Relaxed structures: F-43m CdTe(100) on Cmcm La3TaO7(001)

6 cells of CdTe(100) on 3 of La3TaO7(001), with [010] along [1-10]; the film is strained by +3.8% and −4.9% in the plane and +1.0% along its normal. The learned potential PET-MAD placed the film on the substrate, for up to three pairs of terminations. DFT then relaxed up to 6 Å on each side of the interface, with the rest of the substrate held and the rest of the film rigid, and the same atoms of each slab alone.

The interface (42 Cd, 45 La, 105 O, 15 Ta and 42 Te atoms), relaxed in r2SCAN+rVV10:
249
Lattice="6.7355 0 0 0.8465 18.7299 0 0 0 53.76" pbc="T T F"
O 4.205 1.31 6.712
O 6.467 2.835 6.722
O 6.733 7.553 6.712
O 2.259 9.078 6.722
O 2.525 13.797 6.712
O 4.786 15.322 6.722
La 2.646 6.072 7.013
La 5.173 12.315 7.013
La 0.965 18.558 7.013
Ta 4.634 3.112 7.124
O 2.695 3.694 7.139
O 4.831 5.125 7.146
Ta 0.426 9.355 7.124
O 5.222 9.938 7.139
O 0.623 11.368 7.146
Ta 2.953 15.598 7.124
O 1.014 16.181 7.139
O 3.15 17.611 7.146
La 3.385 0.312 8.734
La 0.971 3.225 8.736
La 5.912 6.555 8.734
La 3.499 9.468 8.736
La 1.704 12.798 8.734
La 6.026 15.711 8.736
O 1.088 0.894 8.812
O 1.298 5.574 8.806
O 3.616 7.137 8.812
O 3.825 11.818 8.806
O 6.143 13.381 8.812
O 6.353 18.061 8.806
O 4.884 2.718 8.931
O 0.676 8.962 8.931
O 3.203 15.205 8.931
O 2.713 3.517 10.577
O 4.992 5.045 10.572
O 5.24 9.76 10.577
O 0.784 11.288 10.572
O 1.032 16.003 10.577
O 3.311 17.531 10.572
La 2.553 6.205 10.822
La 5.08 12.449 10.822
La 0.872 18.692 10.822
Ta 4.653 3.091 10.876
Ta 0.445 9.334 10.876
Ta 2.972 15.577 10.876
O 4.268 1.169 11.08
O 6.578 2.725 11.074
O 6.795 7.412 11.08
O 2.37 8.969 11.074
O 2.587 13.655 11.08
O 4.897 15.212 11.074
O 1.31 0.651 12.762
La 1.688 2.955 12.762
O 4.359 3.527 12.762
O 1.432 5.273 12.762
La 5.89 5.787 12.762
O 3.837 6.894 12.762
La 4.216 9.199 12.762
O 6.886 9.77 12.762
O 3.96 11.517 12.762
La 1.682 12.03 12.762
O 6.365 13.138 12.762
La 6.743 15.442 12.762
O 2.678 16.013 12.762
O 6.487 17.76 12.762
La 4.209 18.274 12.762
O 4.259 1.186 14.433
O 6.566 2.741 14.433
O 6.786 7.429 14.433
O 2.358 8.984 14.433
O 2.578 13.672 14.433
O 4.885 15.227 14.433
La 0 0 14.7
Ta 4.631 3.122 14.7
La 2.527 6.243 14.7
Ta 0.423 9.365 14.7
La 5.055 12.487 14.7
Ta 2.951 15.608 14.7
O 2.697 3.503 14.966
O 5.004 5.058 14.966
O 5.224 9.746 14.966
O 0.796 11.301 14.966
O 1.016 15.989 14.966
O 3.323 17.544 14.966
La 3.373 0.456 16.637
O 1.095 0.97 16.637
O 4.904 2.717 16.637
La 0.839 3.288 16.637
O 1.217 5.592 16.637
La 5.9 6.699 16.637
O 3.622 7.213 16.637
O 0.696 8.96 16.637
La 3.366 9.531 16.637
O 3.745 11.836 16.637
La 1.692 12.943 16.637
O 6.15 13.457 16.637
O 3.223 15.203 16.637
La 5.894 15.775 16.637
O 6.272 18.079 16.637
O 2.697 3.503 18.307
O 5.004 5.058 18.307
O 5.224 9.746 18.307
O 0.796 11.301 18.307
O 1.016 15.989 18.307
O 3.323 17.544 18.307
La 0 0 18.574
Ta 4.631 3.122 18.574
La 2.527 6.243 18.574
Ta 0.423 9.365 18.574
La 5.055 12.487 18.574
Ta 2.951 15.608 18.574
O 4.259 1.186 18.841
O 6.566 2.741 18.841
O 6.786 7.429 18.841
O 2.358 8.984 18.841
O 2.578 13.672 18.841
O 4.885 15.227 18.841
O 6.379 13.152 20.414
La 1.715 2.936 20.505
O 4.334 3.543 20.5
O 1.433 5.248 20.471
La 5.89 5.753 20.481
O 3.827 6.89 20.534
La 4.227 9.187 20.495
O 6.828 9.746 20.529
O 3.974 11.504 20.509
La 1.676 12 20.497
La 6.805 15.431 20.513
O 2.667 16.093 20.492
O 6.53 17.782 20.536
La 4.251 18.237 20.523
O 1.342 0.632 20.552
O 2.365 13.788 22.012
O 6.562 2.974 22.14
O 4.858 15.331 22.064
O 4.213 1.247 22.211
O 7.002 7.366 22.188
O 2.347 9.105 22.152
La 2.46 6.141 22.441
La 5.06 12.659 22.369
Ta 4.609 3.176 22.494
Ta 0.443 9.403 22.497
Ta 2.913 15.649 22.465
La 1.008 18.587 22.475
O 4.876 5.174 22.694
O 0.548 11.343 22.652
O 1.029 16.19 22.72
O 2.655 3.562 22.768
O 3.419 17.556 22.831
O 5.228 9.178 22.862
O 6.465 13.781 23.837
O 3.559 11.674 23.862
La 5.774 6.85 24.107
O 3.287 14.939 24.215
O 5.011 2.719 24.306
O 0.877 5.495 24.3
La 3.304 9.489 24.291
La 1.807 13.043 24.255
La 5.629 15.734 24.326
La 3.67 0.665 24.44
O 1.365 1.001 24.38
La 0.668 3.211 24.358
O 0.823 9.239 24.439
O 3.456 7.139 24.54
O 6.35 17.975 24.456
Cd 2.006 6.375 26.035
Cd 1.294 18.402 25.972
Cd 7.115 10.354 26.405
Te 3.316 16.736 27.029
Te 2.934 4.001 27.142
Te 6.484 13.226 27.088
Te 6.43 7.583 27.347
Te 5.704 1.402 27.485
Te 3.095 10.31 27.45
Cd 1.526 15.015 28.619
Cd 4.586 5.684 28.727
Cd 1.067 2.716 28.883
Cd 4.973 18.203 28.872
Cd 4.718 12.107 28.958
Cd 1.437 8.897 29.242
Te 6.709 16.609 30.452
Te 2.599 1.088 30.601
Te 6.143 4.242 30.575
Te 3.048 7.162 30.617
Te 6.362 10.492 30.626
Te 3.101 13.662 30.566
Cd 4.379 2.636 32.15
Cd 1.152 5.758 32.15
Cd 4.661 8.879 32.15
Cd 1.434 12.001 32.15
Cd 4.943 15.123 32.15
Cd 1.716 18.244 32.15
Te 5.992 1.075 33.855
Te 2.766 4.197 33.855
Te 6.274 7.319 33.855
Te 3.048 10.44 33.855
Te 6.557 13.562 33.855
Te 3.33 16.683 33.855
Cd 1.011 2.636 35.447
Cd 4.52 5.758 35.447
Cd 1.293 8.879 35.447
Cd 4.802 12.001 35.447
Cd 1.575 15.123 35.447
Cd 5.084 18.244 35.447
Te 2.625 1.075 37.152
Te 6.133 4.197 37.152
Te 2.907 7.319 37.152
Te 6.415 10.44 37.152
Te 3.189 13.562 37.152
Te 6.698 16.683 37.152
Cd 4.379 2.636 38.743
Cd 1.152 5.758 38.743
Cd 4.661 8.879 38.743
Cd 1.434 12.001 38.743
Cd 4.943 15.123 38.743
Cd 1.716 18.244 38.743
Te 5.992 1.075 40.448
Te 2.766 4.197 40.448
Te 6.274 7.319 40.448
Te 3.048 10.44 40.448
Te 6.557 13.562 40.448
Te 3.33 16.683 40.448
Cd 1.011 2.636 42.04
Cd 4.52 5.758 42.04
Cd 1.293 8.879 42.04
Cd 4.802 12.001 42.04
Cd 1.575 15.123 42.04
Cd 5.084 18.244 42.04
Te 2.623 1.09 43.74
Te 6.129 4.179 43.739
Te 2.906 7.333 43.74
Te 6.411 10.423 43.739
Te 3.188 13.577 43.74
Te 6.693 16.666 43.739
Cd 1.147 5.76 45.313
Cd 1.429 12.004 45.313
Cd 1.711 18.247 45.313
Cd 4.376 2.635 45.371
Cd 4.658 8.878 45.371
Cd 4.94 15.122 45.371
Te 5.802 0.863 47.092
Cd 1.007 2.648 47.111
Te 2.957 4.421 47.085
Te 6.084 7.106 47.092
Cd 1.289 8.891 47.111
Te 3.24 10.665 47.085
Te 6.366 13.349 47.092
Cd 1.571 15.134 47.111
Te 3.522 16.908 47.085

The strained slab of F-43m CdTe(100) alone (42 Cd and 42 Te atoms), relaxed in r2SCAN+rVV10:
84
Lattice="6.7355 0 0 0.8465 18.7299 0 0 0 33.6" pbc="T T F"
Cd 1.153 5.765 6.824
Cd 1.432 12.01 6.825
Cd 1.718 18.253 6.823
Te 5.759 1.375 6.884
Te 3.011 3.92 6.875
Te 6.041 7.618 6.884
Te 3.29 10.166 6.875
Te 6.322 13.863 6.882
Te 3.575 16.407 6.875
Cd 1.022 2.65 8.545
Cd 4.525 5.767 8.489
Cd 1.303 8.893 8.545
Cd 4.807 12.011 8.49
Cd 1.586 15.136 8.544
Cd 5.09 18.253 8.489
Te 2.628 1.062 10.236
Te 6.14 4.23 10.236
Te 2.909 7.306 10.236
Te 6.422 10.473 10.236
Te 3.191 13.549 10.237
Te 6.705 16.715 10.236
Cd 4.38 2.648 11.817
Cd 1.153 5.769 11.817
Cd 4.662 8.891 11.817
Cd 1.436 12.013 11.817
Cd 4.944 15.134 11.817
Cd 1.718 18.256 11.817
Te 5.994 1.087 13.522
Te 2.767 4.208 13.522
Te 6.276 7.33 13.522
Te 3.049 10.452 13.522
Te 6.558 13.573 13.522
Te 3.332 16.695 13.522
Cd 1.012 2.648 15.113
Cd 4.521 5.769 15.113
Cd 1.295 8.891 15.113
Cd 4.803 12.013 15.113
Cd 1.577 15.134 15.113
Cd 5.086 18.256 15.113
Te 2.626 1.087 16.818
Te 6.135 4.208 16.818
Te 2.908 7.33 16.818
Te 6.417 10.452 16.818
Te 3.191 13.573 16.818
Te 6.699 16.695 16.818
Cd 4.38 2.648 18.41
Cd 1.153 5.769 18.41
Cd 4.662 8.891 18.41
Cd 1.436 12.013 18.41
Cd 4.944 15.134 18.41
Cd 1.718 18.256 18.41
Te 5.994 1.087 20.115
Te 2.767 4.208 20.115
Te 6.276 7.33 20.115
Te 3.049 10.452 20.115
Te 6.558 13.573 20.115
Te 3.332 16.695 20.115
Cd 1.012 2.648 21.706
Cd 4.521 5.769 21.706
Cd 1.295 8.891 21.706
Cd 4.803 12.013 21.706
Cd 1.577 15.134 21.706
Cd 5.086 18.256 21.706
Te 2.625 1.101 23.406
Te 6.13 4.191 23.406
Te 2.907 7.345 23.406
Te 6.412 10.434 23.406
Te 3.189 13.588 23.406
Te 6.694 16.678 23.406
Cd 4.377 2.647 25.037
Cd 1.149 5.772 24.979
Cd 4.659 8.89 25.037
Cd 1.431 12.015 24.979
Cd 4.942 15.133 25.037
Cd 1.713 18.258 24.979
Te 5.803 0.874 26.758
Cd 1.009 2.659 26.777
Te 2.959 4.433 26.751
Te 6.085 7.118 26.758
Cd 1.291 8.903 26.777
Te 3.241 10.676 26.751
Te 6.367 13.361 26.758
Cd 1.573 15.146 26.777
Te 3.523 16.919 26.751

The interface (42 Cd, 45 La, 105 O, 15 Ta and 42 Te atoms), relaxed in r2SCAN+rVV10:
249
Lattice="6.7355 0 0 0.8465 18.7299 0 0 0 53.76" pbc="T T F"
O 1.303 1.067 6.81
O 4.942 2.657 6.778
O 1.054 5.439 6.812
O 3.83 7.31 6.81
O 0.734 8.901 6.778
O 3.582 11.682 6.812
O 6.357 13.553 6.81
O 3.262 15.144 6.778
O 6.109 17.925 6.812
La 3.519 0.588 6.853
La 0.658 3.206 6.861
La 6.046 6.832 6.853
La 3.185 9.449 6.861
La 1.838 13.075 6.853
La 5.713 15.692 6.861
O 2.672 3.551 8.344
O 4.972 5.099 8.341
O 5.199 9.795 8.344
O 0.764 11.343 8.341
O 0.991 16.038 8.344
O 3.291 17.586 8.341
La 2.635 6.086 8.546
La 5.162 12.329 8.546
La 0.954 18.572 8.546
Ta 4.609 3.154 8.61
Ta 7.136 9.398 8.61
Ta 2.928 15.641 8.61
O 4.149 1.249 8.977
O 6.547 2.858 8.982
O 6.676 7.493 8.977
O 2.339 9.102 8.982
O 2.468 13.736 8.977
O 4.866 15.345 8.982
O 1.458 5.261 10.548
O 3.985 11.504 10.548
O 6.512 17.748 10.548
O 1.314 0.623 10.553
La 1.709 2.925 10.593
O 4.334 3.562 10.584
La 5.91 5.756 10.595
O 3.842 6.866 10.553
La 4.236 9.168 10.593
O 6.861 9.805 10.584
La 1.702 11.999 10.595
O 6.369 13.109 10.553
La 6.763 15.411 10.593
O 2.653 16.049 10.584
La 4.229 18.243 10.595
O 4.259 1.186 12.231
O 6.566 2.741 12.231
O 6.786 7.429 12.231
O 2.358 8.984 12.231
O 2.578 13.672 12.231
O 4.885 15.227 12.231
La 0 0 12.498
Ta 4.631 3.122 12.498
La 2.527 6.243 12.498
Ta 0.423 9.365 12.498
La 5.055 12.487 12.498
Ta 2.951 15.608 12.498
O 2.697 3.503 12.765
O 5.004 5.058 12.765
O 5.224 9.746 12.765
O 0.796 11.301 12.765
O 1.016 15.989 12.765
O 3.323 17.544 12.765
La 3.373 0.456 14.435
O 1.095 0.97 14.435
O 4.904 2.717 14.435
La 0.839 3.288 14.435
O 1.217 5.592 14.435
La 5.9 6.699 14.435
O 3.622 7.213 14.435
O 0.696 8.96 14.435
La 3.366 9.531 14.435
O 3.745 11.836 14.435
La 1.692 12.943 14.435
O 6.15 13.457 14.435
O 3.223 15.203 14.435
La 5.894 15.775 14.435
O 6.272 18.079 14.435
O 2.697 3.503 16.106
O 5.004 5.058 16.106
O 5.224 9.746 16.106
O 0.796 11.301 16.106
O 1.016 15.989 16.106
O 3.323 17.544 16.106
La 0 0 16.373
Ta 4.631 3.122 16.373
La 2.527 6.243 16.373
Ta 0.423 9.365 16.373
La 5.055 12.487 16.373
Ta 2.951 15.608 16.373
O 4.259 1.186 16.639
O 6.566 2.741 16.639
O 6.786 7.429 16.639
O 2.358 8.984 16.639
O 2.578 13.672 16.639
O 4.885 15.227 16.639
O 1.31 0.651 18.31
La 1.688 2.955 18.31
O 4.359 3.527 18.31
O 1.432 5.273 18.31
La 5.89 5.787 18.31
O 3.837 6.894 18.31
La 4.216 9.199 18.31
O 6.886 9.77 18.31
O 3.96 11.517 18.31
La 1.682 12.03 18.31
O 6.365 13.138 18.31
La 6.743 15.442 18.31
O 2.678 16.013 18.31
O 6.487 17.76 18.31
La 4.209 18.274 18.31
O 2.581 13.724 19.759
O 4.212 1.2 20.01
O 6.56 2.685 20.03
O 6.93 7.332 20.03
O 2.416 8.961 19.968
Ta 4.624 3.123 20.235
La 2.506 6.26 20.242
Ta 0.475 9.328 20.211
Ta 2.877 15.576 20.235
La 4.94 12.681 20.278
O 4.814 15.248 20.288
La 0.934 18.624 20.262
O 0.943 16.104 20.441
O 3.219 17.568 20.434
O 2.695 3.556 20.503
O 5.085 5.024 20.518
O 5.289 9.496 20.538
O 0.747 11.237 20.536
La 0.864 3.231 22.124
O 3.72 11.842 22.114
O 2.545 14.847 22.103
La 3.455 0.316 22.193
O 4.813 2.776 22.218
O 3.603 7.06 22.185
O 0.878 8.917 22.165
La 3.523 9.434 22.207
La 5.956 6.707 22.256
O 6.084 13.449 22.268
O 6.459 18.116 22.252
O 1.198 0.939 22.364
O 1.28 5.495 22.365
La 6.159 15.751 22.5
La 1.407 12.439 22.566
O 4.061 16.91 23.077
O 5.426 8.712 23.588
O 5.025 5.024 23.782
Ta 2.931 15.539 23.794
O 2.182 10.375 23.931
Ta 0.458 9.425 23.977
O 6.488 11.234 24.015
Ta 4.758 3.111 24.113
La 2.778 5.997 24.075
La 6.619 0.165 24.182
La 4.602 12.502 24.181
O 1.385 16.577 24.181
O 4.464 1.198 24.306
O 6.679 2.681 24.266
O 2.141 13.815 24.432
O 4.637 14.762 24.351
O 2.873 3.566 24.489
O 1.176 7.764 24.69
Cd 1.462 2.727 26.044
Cd 1.395 14.102 26.525
Te 2.382 0.185 26.873
Cd 1.083 7.804 26.941
Te 6.309 16.008 27.102
Te 5.724 3.543 27.201
Te 6.042 9.807 27.155
Te 2.979 6.004 27.488
Te 3.282 12.387 27.451
Cd 4.141 1.632 28.636
Cd 1.461 17.5 28.658
Cd 4.481 8.071 28.811
Cd 1.177 11.139 28.895
Cd 4.752 14.417 28.859
Cd 0.843 4.754 29.023
Te 5.729 0.21 30.481
Te 2.587 3.18 30.515
Te 2.803 9.521 30.532
Te 6.298 12.725 30.54
Te 3.01 15.904 30.478
Te 6.019 6.476 30.554
Cd 0.765 1.75 32.094
Cd 4.274 4.872 32.094
Cd 1.047 7.994 32.094
Cd 4.556 11.115 32.094
Cd 1.329 14.237 32.094
Cd 4.838 17.358 32.094
Te 2.379 0.189 33.799
Te 5.887 3.311 33.799
Te 2.661 6.433 33.799
Te 6.17 9.554 33.799
Te 2.943 12.676 33.799
Te 6.452 15.798 33.799
Cd 4.133 1.75 35.391
Cd 0.906 4.872 35.391
Cd 4.415 7.994 35.391
Cd 1.188 11.115 35.391
Cd 4.697 14.237 35.391
Cd 1.47 17.358 35.391
Te 5.746 0.189 37.096
Te 2.52 3.311 37.096
Te 6.029 6.433 37.096
Te 2.802 9.554 37.096
Te 6.311 12.676 37.096
Te 3.084 15.798 37.096
Cd 0.765 1.75 38.687
Cd 4.274 4.872 38.687
Cd 1.047 7.994 38.687
Cd 4.556 11.115 38.687
Cd 1.329 14.237 38.687
Cd 4.838 17.358 38.687
Te 2.379 0.189 40.392
Te 5.887 3.311 40.392
Te 2.661 6.433 40.392
Te 6.17 9.554 40.392
Te 2.943 12.676 40.392
Te 6.452 15.798 40.392
Cd 4.133 1.75 41.983
Cd 0.906 4.872 41.983
Cd 4.415 7.994 41.983
Cd 1.188 11.115 41.983
Cd 4.697 14.237 41.983
Cd 1.47 17.358 41.983
Te 5.742 0.172 43.683
Te 2.519 3.326 43.684
Te 6.024 6.415 43.683
Te 2.801 9.569 43.684
Te 6.306 12.659 43.683
Te 3.083 15.812 43.684
Cd 0.76 1.753 45.257
Cd 4.271 4.871 45.314
Cd 1.042 7.996 45.257
Cd 4.553 11.114 45.314
Cd 1.324 14.239 45.257
Cd 4.835 17.358 45.314
Te 2.57 0.414 47.028
Te 5.697 3.098 47.036
Te 2.853 6.657 47.028
Te 5.979 9.342 47.036
Te 3.135 12.9 47.028
Te 6.261 15.585 47.036
Cd 0.902 4.884 47.055
Cd 1.185 11.127 47.055
Cd 1.467 17.37 47.055

The strained slab of F-43m CdTe(100) alone (42 Cd and 42 Te atoms), relaxed in r2SCAN+rVV10:
84
Lattice="6.7355 0 0 0.8465 18.7299 0 0 0 38.4" pbc="T T F"
Te 0.728 4.653 7.345
Te 1.018 10.883 7.345
Te 1.299 17.129 7.348
Cd 6.152 3.55 9.397
Cd 2.002 5.799 9.395
Cd 6.432 9.79 9.396
Cd 2.282 12.04 9.397
Cd 6.715 16.034 9.399
Cd 2.566 18.284 9.398
Te 0.569 1.548 11.036
Te 4.079 4.671 10.954
Te 0.851 7.79 11.036
Te 4.362 10.912 10.954
Te 1.133 14.032 11.037
Te 4.644 17.157 10.957
Cd 2.357 3.102 12.595
Cd 5.808 6.229 12.598
Cd 2.638 9.344 12.595
Cd 6.09 12.471 12.598
Cd 2.92 15.587 12.595
Cd 6.374 18.717 12.598
Te 3.937 1.54 14.296
Te 0.71 4.661 14.296
Te 4.219 7.783 14.296
Te 0.992 10.905 14.296
Te 4.501 14.026 14.296
Te 1.274 17.148 14.296
Cd 5.691 3.101 15.887
Cd 2.464 6.222 15.887
Cd 5.973 9.344 15.887
Cd 2.746 12.466 15.887
Cd 6.255 15.587 15.887
Cd 3.028 18.709 15.887
Te 0.569 1.54 17.592
Te 4.078 4.661 17.592
Te 0.851 7.783 17.592
Te 4.36 10.905 17.592
Te 1.133 14.026 17.592
Te 4.642 17.148 17.592
Cd 2.323 3.101 19.183
Cd 5.832 6.222 19.183
Cd 2.605 9.344 19.183
Cd 6.114 12.466 19.183
Cd 2.887 15.587 19.183
Cd 6.396 18.709 19.183
Te 3.937 1.54 20.889
Te 0.71 4.661 20.889
Te 4.219 7.783 20.889
Te 0.992 10.905 20.889
Te 4.501 14.026 20.889
Te 1.274 17.148 20.889
Cd 5.691 3.101 22.48
Cd 2.464 6.222 22.48
Cd 5.973 9.344 22.48
Cd 2.746 12.466 22.48
Cd 6.255 15.587 22.48
Cd 3.028 18.709 22.48
Te 0.569 1.54 24.185
Te 4.078 4.661 24.185
Te 0.851 7.783 24.185
Te 4.36 10.905 24.185
Te 1.133 14.026 24.185
Te 4.642 17.148 24.185
Cd 2.341 3.113 25.764
Cd 5.811 6.215 25.766
Cd 2.623 9.356 25.764
Cd 6.093 12.458 25.766
Cd 2.905 15.599 25.764
Cd 6.375 18.701 25.766
Te 3.937 1.55 27.507
Te 0.717 4.668 27.459
Te 4.22 7.793 27.507
Te 0.999 10.911 27.459
Te 4.502 14.036 27.507
Te 1.281 17.154 27.459
Cd 1.815 0.398 28.971
Cd 6.073 2.71 28.976
Cd 2.097 6.641 28.971
Cd 6.356 8.954 28.976
Cd 2.379 12.885 28.971
Cd 6.638 15.197 28.976
Te 0.537 1.505 31.056
Te 0.819 7.748 31.056
Te 1.101 13.991 31.056
